Relaxed structures: amorphous SiO2/HfO2 with an oxide layer of 75% Be and 25% Tl

Each slab has the added oxide between SiO2 below and HfO2 above. Learned potentials melted, quenched and relaxed it. DFT then relaxed only its middle, for up to 12 steps.

A slab (Be6Hf24O103Si24Tl2), relaxed in r2SCAN:
159
Lattice="10.5 0 0 0 10.5 0 0 0 28" pbc="T T F"
O 6.726 3.791 5.135
O 4.233 2.712 5.205
O 1.91 1.123 5.595
O 9.252 4.657 5.631
Si 5.255 3.833 5.82
O 4.84 5.424 5.799
O 0.233 6.815 5.948
O 0.331 9.541 5.97
Si 3.357 1.663 6.121
Si 7.985 3.82 6.163
O 4.16 0.255 6.349
O 8.543 8.26 6.424
O 8.288 2.269 6.482
Si 10.364 5.351 6.587
Si 10.164 8.204 6.583
Si 1.011 0.326 6.696
O 1.026 4.237 6.73
O 6.202 9.382 6.823
O 4.175 7.852 6.955
Si 4.406 6.244 7.165
Si 4.647 9.438 7.202
O 10.489 1.35 7.402
O 2.946 2.609 7.402
O 5.408 3.419 7.417
Si 7.622 9.087 7.477
O 7.623 4.59 7.553
O 3.037 5.492 7.556
Si 8.918 1.454 7.72
Si 2.288 4.052 7.731
O 8.337 10.475 7.814
O 1.908 10.267 7.92
O 9.9 5.67 8.119
O 10.433 8.205 8.198
Si 6.268 4.406 8.406
O 5.475 5.844 8.373
O 4.267 9.809 8.743
O 7.386 8.302 8.862
O 8.599 2.178 9.117
Si 10.288 6.881 9.125
O 1.998 4.041 9.321
Si 2.793 10.2 9.268
O 1.192 6.509 9.883
O 2.833 1.121 10.021
O 5.969 4.105 9.992
O 9.125 7.093 10.266
Si 7.588 7.696 10.327
Si 2.13 5.267 10.381
O 2.474 9.078 10.411
O 3.721 5.686 10.573
O 6.459 6.591 10.561
Si 8.804 1.91 10.753
Si 5.332 5.484 10.828
O 9.068 0.359 11.007
O 10.153 2.782 11.157
Be 6.08 2.863 11.277
Si 3.315 1.551 11.509
O 4.698 2.288 11.526
O 7.491 2.469 11.463
O 7.415 8.766 11.545
O 1.467 4.69 11.746
O 4.849 8.555 11.703
Si 3.332 8.959 11.797
Be 8.692 9.697 11.855
Si 0.789 3.248 12.194
O 2.073 2.24 12.277
O 5.646 4.979 12.306
O 3.345 0.098 12.383
Be 6.095 8.862 12.539
O 2.499 8.312 13.016
O 9.405 9.116 13.059
Tl 0.063 6.659 13.37
O 0.221 3.38 13.685
Si 5.591 5.528 13.87
O 4.261 6.395 14.003
O 6.087 9.275 14.04
O 8.932 0.952 14.295
Hf 2.541 10.201 14.307
O 6.939 6.326 14.403
Be 3.144 7.385 14.386
Si 9.578 9.986 14.379
O 5.574 4.078 14.607
O 0.677 10.141 14.679
Hf 9.709 2.556 15.211
O 3.722 8.804 15.154
Tl 2.804 4.172 15.254
O 1.916 6.991 15.309
Si 5.311 9.098 15.437
O 3.173 1.052 15.49
O 8.274 3.749 15.655
O 8.972 9.151 15.671
Hf 7.849 7.246 15.988
O 9.754 6.377 16.089
Hf 6.358 4.125 16.406
O 5.973 7.974 16.413
O 0.246 3.596 16.673
O 5.285 10.204 16.655
O 10.105 1.194 16.791
O 4.784 5.341 16.77
Hf 0.946 7.066 17.009
O 5.552 2.379 17.054
O 7.464 5.728 17.197
Hf 3.802 1.166 17.407
Hf 9.282 4.748 17.545
Hf 9.299 9.988 17.621
O 2.668 2.785 17.731
O 0.597 8.844 17.825
O 7.985 8.384 17.896
O 7.906 3.4 18.222
O 2.215 5.893 18.225
Hf 0.889 2.156 18.262
Hf 6.15 9.12 18.344
O 2.252 0.33 18.378
O 7.603 0.345 18.354
Hf 4.224 5.631 18.544
O 10.267 6.28 18.569
Hf 6.614 2.055 18.726
O 5.084 0.447 19.037
O 4.992 7.482 19.009
Be 1.203 9.83 18.971
O 10.396 0.357 19.146
O 0.112 3.91 19.113
O 5.061 3.911 19.142
Be 0.952 5.404 19.156
O 1.107 2.147 20.72
O 6.357 2.15 20.719
O 1.104 5.638 20.721
O 6.356 5.64 20.721
O 1.103 9.138 20.717
O 6.352 9.143 20.716
O 3.829 2.14 20.92
O 9.078 2.141 20.914
O 3.827 5.638 20.921
O 9.077 5.64 20.917
O 3.824 9.136 20.914
O 9.076 9.142 20.908
Hf 4.938 0.388 21.201
Hf 10.19 0.391 21.2
Hf 4.944 3.89 21.208
Hf 10.193 3.891 21.204
Hf 4.939 7.388 21.203
Hf 10.19 7.39 21.2
Hf 2.354 2.137 22.307
Hf 7.605 2.139 22.304
Hf 2.353 5.635 22.309
Hf 7.605 5.64 22.306
Hf 2.352 9.134 22.304
Hf 7.604 9.14 22.3
O 1.056 0.392 22.674
O 3.497 0.382 22.727
O 6.307 0.394 22.673
O 8.749 0.388 22.725
O 1.06 3.89 22.682
O 3.502 3.886 22.733
O 6.311 3.893 22.683
O 8.752 3.889 22.727
O 1.056 7.387 22.676
O 3.498 7.387 22.731
O 6.308 7.395 22.675
O 8.749 7.393 22.726

A slab (Be6Hf24O103Si24Tl2), relaxed in r2SCAN:
159
Lattice="10.5 0 0 0 10.5 0 0 0 29" pbc="T T F"
O 2.177 1.953 5.442
O 4.917 3.121 5.704
O 10.025 1.533 5.86
O 7.594 2.522 5.956
O 1.139 9.95 5.962
O 7.888 10.375 6.089
Si 1.027 1.058 6.22
Si 3.613 2.255 6.215
O 4.228 0.771 6.389
Si 8.544 1.323 6.505
Si 6.32 3.353 6.541
O 6.665 4.953 6.548
O 7.317 7.693 6.486
O 0.892 7.412 6.701
O 9.104 5.886 6.822
O 3.289 8.769 6.84
O 0.946 4.78 7.043
Si 1.653 8.799 7.009
Si 7.544 6.204 7.129
Si 7.343 9.203 7.089
Si 0.102 6.146 7.35
Si 4.272 9.977 7.359
O 3.107 3.1 7.515
O 5.803 9.532 7.481
O 1.308 1.248 7.826
O 6.145 2.661 8.019
O 8.712 1.345 8.149
Si 2.081 4.221 8.05
O 3.034 5.487 8.406
O 8.376 9.32 8.369
O 1.35 9.315 8.551
O 3.615 0.023 8.743
O 7.179 6.339 8.707
Si 2.012 0.276 8.937
O 10.498 6.438 8.93
Si 8.544 0.18 9.273
O 5.183 4.491 9.376
O 1.511 3.771 9.496
Si 5.681 2.988 9.568
Si 4.088 5.626 9.593
O 4.849 7.042 9.666
O 9.949 0.015 10.016
Si 6.434 6.854 10.045
O 7.383 0.495 10.362
O 2.023 0.919 10.414
O 4.45 2.181 10.355
O 6.96 2.938 10.57
Si 10.326 6.494 10.56
O 7.045 8.196 10.707
Si 1.932 4.383 10.944
O 8.896 5.848 10.911
O 3.277 5.321 10.96
O 0.008 7.958 11.211
Si 3.142 1.765 11.254
O 6.431 5.752 11.275
O 0.811 5.445 11.383
Si 7.595 1.708 11.459
O 2.352 3.094 11.826
Hf 10.101 9.84 11.817
O 9.171 1.671 11.987
Si 7.825 5.754 12.11
Si 7.159 8.482 12.338
O 3.51 0.907 12.592
O 8.324 9.568 12.603
O 5.685 8.706 12.926
O 1.217 10.139 12.889
O 7.028 1.817 12.983
O 7.81 7.109 12.996
Tl 2.818 7.482 12.986
O 8.088 4.554 13.142
Be 8.562 2.09 13.386
Si 2.433 0.319 13.703
Tl 5.233 3.37 13.904
Be 5.522 8.227 14.347
O 1.84 1.583 14.522
O 9.216 2.611 14.684
O 3.032 9.765 14.778
O 4.94 6.894 14.916
Hf 8.777 4.67 15.014
O 10.386 5.863 15.233
O 0.811 8.452 15.399
O 6.559 8.638 15.435
O 7.459 5.949 15.762
Be 6.42 7.14 15.843
Be 2.019 9.282 15.87
Si 1.683 2.045 16.055
O 1.309 3.601 16.08
Be 4.625 6.037 16.121
Si 0.27 7.165 16.138
O 7.225 3.388 16.193
Be 6.423 9.814 16.318
O 4.218 4.625 16.368
O 7.418 0.502 16.555
Hf 8.695 2.055 16.592
O 0.357 1.274 16.757
O 3.143 1.771 16.811
O 1.575 6.599 17.108
O 9.266 4.154 17.213
O 9.57 7.236 17.226
O 5.691 6.681 17.299
O 2.11 9.622 17.409
Hf 0.693 4.747 17.587
Hf 7.077 4.954 17.583
O 5.599 9.656 17.709
Hf 3.981 3.456 17.898
O 9.129 9.659 18.277
Hf 3.79 0.219 18.399
Hf 0.475 0.037 18.496
O 5.221 1.731 18.502
Hf 7.36 0.015 18.606
O 8.793 1.7 18.595
O 2.128 3.901 18.59
O 5.656 4.232 18.665
O 2.088 1.184 19.041
Hf 2.113 7.433 19.032
Hf 5.41 7.652 19.067
Hf 9.149 7.713 19.117
O 7.703 5.995 19.201
O 3.723 8.733 19.215
O 0.349 6.016 19.301
O 3.782 6.171 19.304
O 7.219 8.579 19.399
O 0.556 8.655 19.417
O 0.239 3.412 20.196
O 3.812 3.329 20.264
O 7.365 3.393 20.305
O 4.068 0.681 20.402
O 0.099 0.82 20.408
O 7.221 0.86 20.425
Hf 5.597 2.429 20.589
Hf 1.988 2.493 20.614
Hf 9.054 2.414 20.655
O 2.063 6.874 21.039
O 5.565 6.873 21.033
O 9.077 6.869 21.038
Hf 0.335 5.336 21.237
Hf 3.835 5.339 21.236
Hf 7.34 5.337 21.235
O 9.084 4.346 21.743
O 2.084 4.35 21.734
O 5.585 4.353 21.733
O 2.068 9.444 21.715
O 5.574 9.445 21.704
O 9.068 9.44 21.718
Hf 0.314 0.042 22.263
Hf 3.815 0.045 22.253
Hf 7.316 0.044 22.264
O 2.074 1.38 22.418
O 5.572 1.38 22.42
O 9.075 1.376 22.436
Hf 2.071 7.776 22.844
Hf 5.572 7.781 22.839
Hf 9.074 7.772 22.846
O 0.325 6.522 22.983
O 3.824 6.525 22.977
O 7.325 6.527 22.974
O 0.32 8.962 23.564
O 3.827 8.967 23.556
O 7.314 8.965 23.564

A slab (Be6Hf24O103Si24Tl2), relaxed in r2SCAN:
159
Lattice="10.5 0 0 0 10.5 0 0 0 28" pbc="T T F"
O 7.251 0.693 5.287
O 0.292 7.362 5.318
O 4.544 0.043 5.371
O 1.915 9.595 5.443
O 9.718 9.804 5.403
O 3.735 7.748 5.512
O 0.119 4.393 5.735
O 5.562 2.706 5.761
Si 5.759 1.071 5.924
Si 0.486 8.895 5.887
Si 3.477 9.357 5.893
Si 8.717 0.44 6.019
O 9.642 1.796 6.017
O 4.323 5.068 6.017
Si 0.344 5.976 6.214
Si 3.5 6.407 6.474
Si 5.507 4.121 6.633
Si 10.071 3.192 6.73
O 1.92 6.02 6.692
O 6.832 5.11 6.764
O 9.479 6.137 7.144
O 5.866 0.78 7.52
O 8.721 3.647 7.495
O 0.529 8.757 7.521
O 3.595 9.379 7.521
O 8.28 10.356 7.49
Si 8.234 5.179 7.631
O 0.654 3.058 7.946
O 4.152 6.838 7.901
O 6.113 8.684 7.907
O 5.189 3.599 8.141
Si 6.819 10.139 8.174
Si 4.563 8.34 8.325
O 0.574 0.648 8.517
Si 0.458 9.596 8.894
O 7.469 4.985 9.117
Si 0.722 2.1 9.207
Si 6.148 3.975 9.434
O 9.634 9.221 9.749
O 6.992 10.481 9.754
O 4.532 8.516 9.939
O 1.704 9.242 9.895
O 2.104 2.204 10.059
O 6.424 2.517 10.106
O 10.013 2.498 10.208
O 5.232 4.804 10.454
Si 6.434 1.07 10.859
O 10.237 7.041 11.051
O 4.975 0.291 11.218
Si 9.585 8.514 11.212
Si 4.654 9.22 11.384
O 0.492 4.661 11.518
Si 1.73 9.495 11.484
Si 2.249 1.941 11.661
Si 10.245 3.223 11.654
O 2.392 0.359 11.925
Si 5.399 5.373 11.95
O 8.168 8.538 11.898
O 3.044 8.567 12.003
O 6.71 6.238 12.112
O 0.273 9.278 12.127
O 3.978 6.151 12.188
Be 6.926 7.701 12.167
O 7.188 1.309 12.252
O 3.515 2.651 12.286
Si 0.126 6.044 12.262
O 0.851 2.28 12.39
O 8.897 3.418 12.441
O 5.575 8.513 12.493
Be 7.764 2.556 12.939
O 5.431 4.16 13.027
O 1.507 6.587 13.034
Si 3.033 7.117 13.007
O 9.465 5.956 13.355
Si 4.228 3.249 13.614
Be 5.152 8.441 14.192
O 7.525 3.142 14.395
O 3.165 4.142 14.424
O 3.598 7.654 14.394
O 4.917 2.1 14.538
Tl 8.293 9.456 14.538
O 4.614 9.87 14.555
O 0.137 3.556 14.652
Hf 8.974 4.595 14.737
Be 6.42 2.28 14.906
O 6.29 7.811 15.07
Be 5.31 0.504 15.343
Tl 0.075 1.085 15.478
Hf 1.56 4.616 15.476
O 6.824 0.998 15.664
O 10.361 5.732 15.882
O 1.257 8.6 15.921
Hf 3.11 9.356 15.898
O 2.393 0.704 16.174
O 7.834 5.266 16.422
O 4.759 0.222 16.837
Hf 6.753 6.956 16.762
O 8.746 7.841 16.87
O 1.828 3.371 16.987
O 2.163 6.086 16.987
O 5.016 5.881 17.08
Hf 0.271 7.369 17.073
O 5.349 2.802 17.153
O 9.02 3.031 17.21
Hf 3.523 1.884 17.416
Hf 7.454 1.75 17.492
O 3.829 8.314 17.519
O 8.943 0.323 17.56
Be 3.688 6.682 17.573
O 6.628 8.472 18.18
Hf 8.589 4.617 18.325
Hf 5.334 4.39 18.495
Hf 8.602 9.191 18.505
Hf 5.063 9.712 18.54
Hf 1.958 4.71 18.56
O 10.406 8.441 18.706
O 7.093 3.314 18.841
O 3.512 3.406 18.838
O 10.485 5.521 18.768
O 6.754 0.484 18.949
O 6.995 5.856 18.885
O 3.57 0.646 18.985
O 3.497 5.961 19.027
O 1.703 4.646 20.612
O 5.203 4.644 20.61
O 8.7 4.646 20.613
O 1.704 9.896 20.609
O 5.201 9.893 20.611
O 8.7 9.896 20.608
O 1.703 1.922 20.805
O 5.202 1.919 20.806
O 8.701 1.922 20.804
O 1.701 7.171 20.803
O 5.202 7.168 20.805
O 8.701 7.17 20.805
Hf 3.451 0.805 21.096
Hf 6.951 0.805 21.096
Hf 10.452 0.808 21.092
Hf 3.45 6.055 21.094
Hf 6.951 6.055 21.096
Hf 10.451 6.056 21.096
Hf 1.703 3.391 22.196
Hf 5.203 3.39 22.194
Hf 8.702 3.391 22.196
Hf 1.703 8.641 22.192
Hf 5.202 8.639 22.194
Hf 8.702 8.641 22.192
O 3.452 2.241 22.623
O 6.952 2.241 22.622
O 10.452 2.243 22.62
O 3.453 4.682 22.567
O 6.949 4.682 22.568
O 10.452 4.684 22.569
O 3.451 7.49 22.619
O 6.952 7.491 22.621
O 10.452 7.494 22.62
O 3.451 9.932 22.568
O 6.952 9.932 22.567
O 10.451 9.934 22.562

A slab (Be6Hf24O103Si24Tl2), relaxed in r2SCAN:
159
Lattice="10.5 0 0 0 10.5 0 0 0 28" pbc="T T F"
O 6.674 5.241 5.327
O 9.338 4.465 5.467
O 5.724 2.921 5.571
O 8.583 6.984 5.556
O 5.652 0.36 5.7
O 0.932 2.723 5.843
O 3.814 4.537 5.782
O 0.122 8.522 5.798
O 7.84 9.416 5.795
O 5.369 8.294 5.947
O 1.144 0.239 6.041
Si 5.435 4.437 6.026
Si 8.158 5.497 5.956
O 3.397 1.702 6.134
O 3.029 6.829 6.163
Si 9.041 8.372 6.212
Si 5.002 1.686 6.317
Si 0.051 3.935 6.421
Si 6.322 9.556 6.361
Si 1.845 1.586 6.544
O 1.177 5.092 6.643
Si 1.333 9.261 6.645
Si 2.759 5.348 6.745
O 2.973 9.179 6.688
Si 4.019 7.942 6.779
O 5.596 4.886 7.588
O 8.157 5.403 7.584
O 9.838 3.473 7.816
O 8.956 8.503 7.834
O 5.412 1.902 7.862
O 6.14 9.698 7.978
O 1.737 1.59 8.163
O 4.577 7.365 8.215
O 0.969 8.95 8.202
O 3.217 5.222 8.327
Si 8.679 4.283 8.634
Si 4.744 5.787 8.641
Si 9.995 9.21 8.847
O 9.903 0.354 8.896
O 7.448 3.324 9.092
Si 6.255 2.271 9.175
Si 0.627 1.342 9.321
Si 6.014 9.97 9.606
O 6.819 0.884 9.812
O 5.136 3.03 10.037
O 9.074 5.039 9.999
O 5.464 5.681 10.021
O 0.259 2.728 10.166
O 9.958 8.616 10.337
O 4.533 10.289 10.258
O 1.513 0.813 10.6
O 6.61 8.784 10.608
O 2.735 3.242 11.072
Si 1.411 2.311 11.287
Si 4.3 3.077 11.377
Si 8.854 5.253 11.595
Si 5.676 5.676 11.593
Si 10.287 8.091 11.85
Si 4.241 0.14 11.866
O 7.246 5.596 11.943
O 9.771 6.546 11.935
O 5.079 7.099 12.099
Si 6.06 8.437 12.138
O 4.629 1.724 12.182
O 4.827 4.416 12.202
O 1.275 8.234 12.418
O 9.204 4.026 12.528
O 2.842 10.374 12.472
O 5.362 9.769 12.677
O 1.109 2.451 12.832
O 9.355 8.897 12.918
Tl 1.985 5.833 13.214
O 7.032 7.956 13.333
Be 1.999 9.401 13.271
Be 8.913 3.327 13.816
O 0.432 0.219 14.014
Be 9.676 9.933 14.018
Be 8.436 8.231 14.061
Be 7.101 6.648 14.202
Si 0.777 1.769 14.266
Tl 5.245 3.089 14.648
O 7.633 3.188 14.683
O 2.53 9.171 14.724
O 9.939 2.568 14.751
O 8.532 6.727 14.751
O 8.559 9.528 15.051
O 2.024 2.022 15.259
O 3.416 6.24 15.266
O 6.181 6.152 15.306
Be 4.798 6.828 15.493
Hf 8.444 2.619 16.398
Hf 3.015 9.423 16.482
Hf 8.064 5.96 16.602
O 4.651 8.03 16.551
O 4.27 0.779 16.679
O 1.597 4.298 16.723
O 9.421 4.466 16.685
O 9.668 0.888 16.773
Hf 2.836 2.418 16.998
O 4.077 4.167 16.989
Hf 8.422 9.805 17.004
O 7.151 1.079 17.093
Hf 2.759 5.856 17.089
O 9.029 7.756 17.091
O 1.782 7.931 17.23
O 7.013 3.859 17.254
O 1.891 0.348 17.45
O 6.645 6.261 18.073
Hf 5.494 0.65 18.218
O 6.788 9.346 18.171
Hf 0.226 4.301 18.29
Hf 5.503 4.411 18.326
Hf 0.308 0.969 18.41
Hf 0.119 7.591 18.37
Hf 5.473 7.852 18.372
O 1.547 2.618 18.549
O 1.363 5.957 18.644
O 4.166 6.108 18.741
O 9.777 9.59 18.734
O 4.588 2.461 18.772
O 9.465 2.595 18.767
O 9.393 5.959 18.834
O 4.242 9.534 18.799
O 0.176 0.784 20.463
O 5.424 0.775 20.459
O 0.169 4.293 20.46
O 5.418 4.279 20.454
O 0.177 7.798 20.471
O 5.426 7.774 20.462
O 2.889 4.282 20.647
O 2.895 0.782 20.655
O 8.145 0.783 20.659
O 8.141 4.288 20.654
O 2.896 7.784 20.658
O 8.147 7.787 20.666
Hf 4.005 2.533 20.936
Hf 9.255 2.537 20.94
Hf 4.009 6.031 20.937
Hf 9.259 6.037 20.95
Hf 4.011 9.532 20.942
Hf 9.263 9.537 20.954
Hf 1.422 0.786 22.048
Hf 6.671 0.78 22.047
Hf 1.421 4.285 22.043
Hf 6.667 4.281 22.042
Hf 1.427 7.787 22.053
Hf 6.672 7.779 22.05
O 0.121 2.544 22.414
O 5.37 2.532 22.413
O 0.128 6.041 22.423
O 5.374 6.024 22.416
O 0.127 9.545 22.434
O 5.375 9.528 22.42
O 2.565 2.536 22.465
O 7.812 2.533 22.465
O 2.571 6.031 22.465
O 7.817 6.03 22.474
O 2.57 9.537 22.471
O 7.817 9.533 22.477

A slab (Be6Hf24O103Si24Tl2), relaxed in r2SCAN:
159
Lattice="10.5 0 0 0 10.5 0 0 0 28" pbc="T T F"
O 9.456 5.36 5.288
O 6.75 5.894 5.31
O 4.896 7.964 5.284
O 4.37 0.25 5.585
O 0.571 7.324 5.585
O 1.628 4.806 5.67
O 4.18 5.397 5.742
O 2.514 9.02 5.686
Si 5.356 6.507 5.903
O 3.513 2.834 6.029
Si 0.357 5.767 6.024
Si 4.083 9.208 6.008
O 0.042 10.028 6.038
O 6.089 2.103 6.051
Si 8.049 5.33 6.115
Si 1.043 8.726 6.245
Si 3.06 4.377 6.343
Si 4.574 1.642 6.402
O 7.927 3.803 6.623
O 8.487 1.21 6.82
Si 7.349 2.369 7.032
Si 9.803 0.37 7.242
O 8.207 6.273 7.435
O 5.62 6.753 7.486
O 0.142 5.611 7.644
O 4.476 9.098 7.589
O 1.114 8.47 7.837
O 0.369 1.413 7.947
O 4.504 1.344 8.007
O 2.906 4.525 7.966
Si 4.758 7.742 8.423
O 9.441 9.755 8.371
Si 9.351 6.058 8.549
O 6.78 2.412 8.568
O 3.315 7.041 8.589
Si 0.017 8.71 8.995
Si 5.518 1.595 9.22
Si 3.081 5.552 9.216
O 9.617 7.424 9.332
Si 0.11 2.012 9.486
O 9.045 2.528 9.485
O 8.842 5.068 9.694
O 5.657 8.097 9.727
O 5.907 0.204 9.914
O 1.093 3.126 10.054
O 4.418 5.074 10.08
O 1.783 5.964 10.139
O 0.913 9.029 10.292
O 4.823 2.498 10.361
Si 8.551 3.685 10.513
O 0.058 0.875 10.669
Si 5.647 9.368 10.779
O 6.926 3.891 10.94
Si 5.239 3.93 10.975
Tl 7.469 6.628 11.479
Si 0.549 10.097 11.482
Be 0.837 3.368 11.585
Si 1.165 6.312 11.588
O 4.287 9.217 11.571
O 9.565 3.57 11.771
O 6.962 9.271 11.758
O 10.194 6.816 11.933
Be 2.91 9.027 12.029
O 2.02 10.315 12.224
O 1.39 4.862 12.325
O 2.161 7.5 12.42
O 4.653 4.108 12.476
O 10.046 9.456 12.503
O 1.868 2.515 12.628
Be 2.596 1.16 12.847
Be 9.816 8.005 13.01
Si 7.336 9.306 13.367
Hf 2.92 4.035 13.48
O 3.87 1.119 13.734
O 8.3 8.024 13.66
O 7.984 0.266 13.897
Tl 9.456 4.541 13.914
Si 1.936 7.274 14.099
O 5.928 9.449 14.129
O 2.608 5.862 14.447
O 0.323 7.443 14.382
Hf 5.287 0.69 14.898
O 2.732 8.451 14.867
Si 9.022 0.523 15.101
O 9.71 2 15.123
O 6.331 2.481 15.17
O 2.791 3.302 15.294
O 10.023 9.799 15.342
O 6.737 5.225 15.556
Be 7.529 6.521 15.862
Si 6.505 3.738 16.156
Hf 9.882 8.006 16.191
O 7.522 8.038 16.322
O 8.963 6.146 16.47
O 4.902 9.412 16.514
O 8.265 0.692 16.618
O 4.464 1.296 16.7
Hf 3.251 8.031 16.724
O 1.242 7.165 16.89
O 4.931 6.97 16.967
Be 6.107 8.35 16.95
O 1.184 1.628 17.06
Hf 9.696 2.422 17.081
Hf 3.036 2.646 17.056
O 7.869 3.545 17.193
O 5.19 3.853 17.178
O 10.355 4.157 17.88
O 10.01 9.294 17.948
O 2.755 9.454 18.015
O 2.818 4.345 18.094
Hf 8.483 5.301 18.226
Hf 4.805 0.073 18.267
Hf 4.719 5.483 18.269
Hf 1.258 5.675 18.289
Hf 1.143 0.087 18.351
O 6.414 9.101 18.405
Hf 8.063 10.215 18.386
O 6.636 6.019 18.741
O 6.524 1.125 18.799
O 9.812 1.276 18.793
O 3.041 6.723 18.774
O 3.04 1.323 18.852
O 9.973 6.532 18.878
O 1.254 0.087 20.439
O 4.764 0.087 20.44
O 8.255 0.086 20.443
O 1.254 5.338 20.439
O 4.761 5.338 20.441
O 8.255 5.335 20.443
O 1.254 2.611 20.632
O 4.756 2.612 20.633
O 8.253 2.61 20.639
O 1.256 7.862 20.631
O 4.758 7.862 20.635
O 8.256 7.861 20.637
Hf 3.006 1.498 20.923
Hf 6.505 1.495 20.928
Hf 10.004 1.496 20.925
Hf 3.007 6.748 20.923
Hf 6.507 6.745 20.927
Hf 10.005 6.747 20.924
Hf 1.255 4.082 22.021
Hf 4.756 4.082 22.023
Hf 8.255 4.081 22.026
Hf 1.258 9.332 22.021
Hf 4.759 9.332 22.023
Hf 8.258 9.331 22.026
O 3.007 0.124 22.391
O 6.506 0.122 22.402
O 10.006 0.124 22.398
O 3.004 2.934 22.447
O 3.005 5.374 22.393
O 6.505 5.372 22.4
O 10.004 5.374 22.397
O 3.007 8.184 22.448
O 10.009 8.184 22.449
O 6.503 2.931 22.453
O 10.006 2.933 22.45
O 6.507 8.181 22.452

A slab (Be6Hf24O103Si24Tl2), relaxed in r2SCAN:
159
Lattice="10.5 0 0 0 10.5 0 0 0 28" pbc="T T F"
O 3.771 7.743 5.311
O 9.585 5.311 5.415
O 9.465 2.635 5.538
O 9.933 0.17 5.589
O 1.26 6.575 5.588
O 5.697 9.625 5.592
O 1.648 9.165 5.689
O 7.476 1.032 5.952
Si 2.315 7.725 6.007
O 9.752 8.157 5.968
O 6.062 6.858 6.082
Si 5.131 8.196 6.098
Si 10.224 6.617 6.153
Si 9.016 1.282 6.306
O 4.958 1.707 6.288
Si 9.757 3.975 6.343
Si 0.182 9.459 6.305
Si 6.038 0.501 6.415
O 5.662 4.224 6.657
O 0.708 3.971 7.06
Si 4.71 3.021 7.226
O 3.136 3.356 7.254
Si 5.891 5.716 7.256
O 8.655 4.036 7.531
O 2.402 7.455 7.618
O 9.818 6.382 7.724
O 4.741 8.423 7.669
O 9.345 1.273 7.926
O 0.458 9.829 7.881
O 6.136 0.165 7.974
Si 1.774 3.389 8.125
O 4.539 5.926 8.148
O 7.151 5.95 8.245
Si 8.667 5.42 8.365
Si 3.788 7.325 8.424
O 1.317 1.88 8.556
Si 0.189 0.711 8.715
O 5.104 2.772 8.771
O 2.183 4.17 9.492
Si 6.448 0.005 9.57
O 7.909 9.854 9.772
O 9.039 5.027 9.863
O 3.595 7.691 9.966
O 10.226 0.432 10.252
Si 5.475 2.795 10.298
O 6.358 1.421 10.438
O 5.404 9.526 10.39
O 6.17 4.166 10.835
O 5.883 6.922 10.912
Si 4.801 8.123 10.946
O 9.936 8.461 10.888
Si 9.126 9.864 10.858
O 4.052 2.668 11.042
Si 2.666 3.662 10.994
Si 9.249 5.148 11.438
O 1.585 2.612 11.459
Si 6.297 5.56 11.685
O 10.479 6.107 11.749
O 3.096 4.899 11.906
O 7.858 5.697 12.078
Si 0.151 7.654 12.097
O 9.63 3.772 12.162
O 1.742 7.871 12.153
O 8.465 10.016 12.35
O 4.211 8.365 12.451
Tl 4.374 0.622 12.71
Be 1.302 1.909 12.705
O 1.558 0.458 13.043
O 5.482 5.515 13.103
Be 3.727 5.164 13.259
Si 2.867 7.883 13.289
O 9.993 8.038 13.523
Si 9.975 3.628 13.741
O 0.957 2.895 13.935
O 3.207 6.508 14.074
Hf 8.363 8.969 14.063
O 8.84 2.615 14.214
Tl 5.972 3.173 14.248
O 6.972 7.669 14.16
Be 6.282 6.297 14.375
O 10.102 5.029 14.536
O 2.389 8.89 14.453
Si 1.739 10.386 14.523
O 3.457 4.139 14.555
Be 2.031 3.579 14.838
O 7.758 0.215 15.155
O 3.006 0.677 15.229
Be 8.591 1.545 15.156
O 0.348 10.446 15.4
O 6.202 5.274 15.548
Hf 3.339 5.641 16.062
O 1.572 4.15 16.22
Hf 10.323 5.636 16.404
O 9.244 7.405 16.415
O 4.609 7.072 16.564
O 5.257 1.93 16.737
O 8.753 1.91 16.711
Be 7.078 5.053 16.749
O 1.688 6.709 16.669
O 8.575 4.715 16.76
Hf 6.949 0.644 17.044
Hf 3.604 0.601 17.104
O 1.66 1.489 17.209
Hf 10.333 0.505 17.288
O 5.464 9.881 17.321
O 3.588 4.31 17.77
O 8.397 10.002 17.766
O 3.09 9.355 17.875
Hf 1.719 3.237 18.153
O 0.027 4.336 18.198
O 6.728 4.385 18.152
Hf 5.018 8.063 18.154
Hf 8.839 8.104 18.217
O 0.252 9.359 18.215
Hf 5.176 3.196 18.347
Hf 8.71 3.34 18.271
Hf 1.701 7.937 18.3
O 6.931 7.395 18.628
O 6.979 1.847 18.743
O 3.535 1.857 18.786
O 10.29 1.893 18.807
O 10.419 6.923 18.813
O 3.421 6.991 18.888
O 1.68 3.03 20.423
O 5.185 3.029 20.417
O 8.684 3.03 20.42
O 1.685 8.281 20.434
O 5.186 8.282 20.434
O 8.688 8.284 20.435
O 1.684 0.503 20.621
O 5.184 0.502 20.62
O 8.684 0.503 20.628
O 1.686 5.755 20.621
O 5.186 5.755 20.617
O 8.685 5.758 20.622
Hf 3.434 1.619 20.904
Hf 6.934 1.618 20.905
Hf 10.433 1.621 20.909
Hf 3.436 6.872 20.915
Hf 6.935 6.873 20.914
Hf 10.436 6.873 20.916
Hf 1.684 4.284 22.008
Hf 5.184 4.282 22.002
Hf 8.683 4.282 22.006
Hf 1.684 9.537 22.016
Hf 5.184 9.537 22.017
Hf 8.684 9.535 22.02
O 3.434 0.186 22.438
O 6.931 0.184 22.441
O 10.435 0.186 22.442
O 3.435 2.991 22.373
O 6.933 2.988 22.375
O 10.431 2.99 22.381
O 3.436 5.431 22.435
O 6.932 5.43 22.435
O 10.434 5.431 22.435
O 3.434 8.243 22.388
O 6.936 8.24 22.39
O 10.437 8.243 22.391
